Relaxed crystal structures

Sc4GeS2 (I4/mmm), relaxed in r2SCAN:
{"group": "I4/mmm", "cell": {"a": 5.246, "c": 10.452}, "sites": [["Sc", "4c", 0, 0.5, 0], ["Sc", "4e", 0, 0, 0.2488], ["Ge", "2a", 0, 0, 0], ["S", "4d", 0, 0.5, 0.25]]}

Sc2GeAs (P4/mmm), relaxed in r2SCAN:
{"group": "P4/mmm", "cell": {"a": 3.886, "c": 5.499}, "sites": [["Sc", "1a", 0, 0, 0], ["Sc", "1d", 0.5, 0.5, 0.5], ["Ge", "1c", 0.5, 0.5, 0], ["As", "1b", 0, 0, 0.5]]}
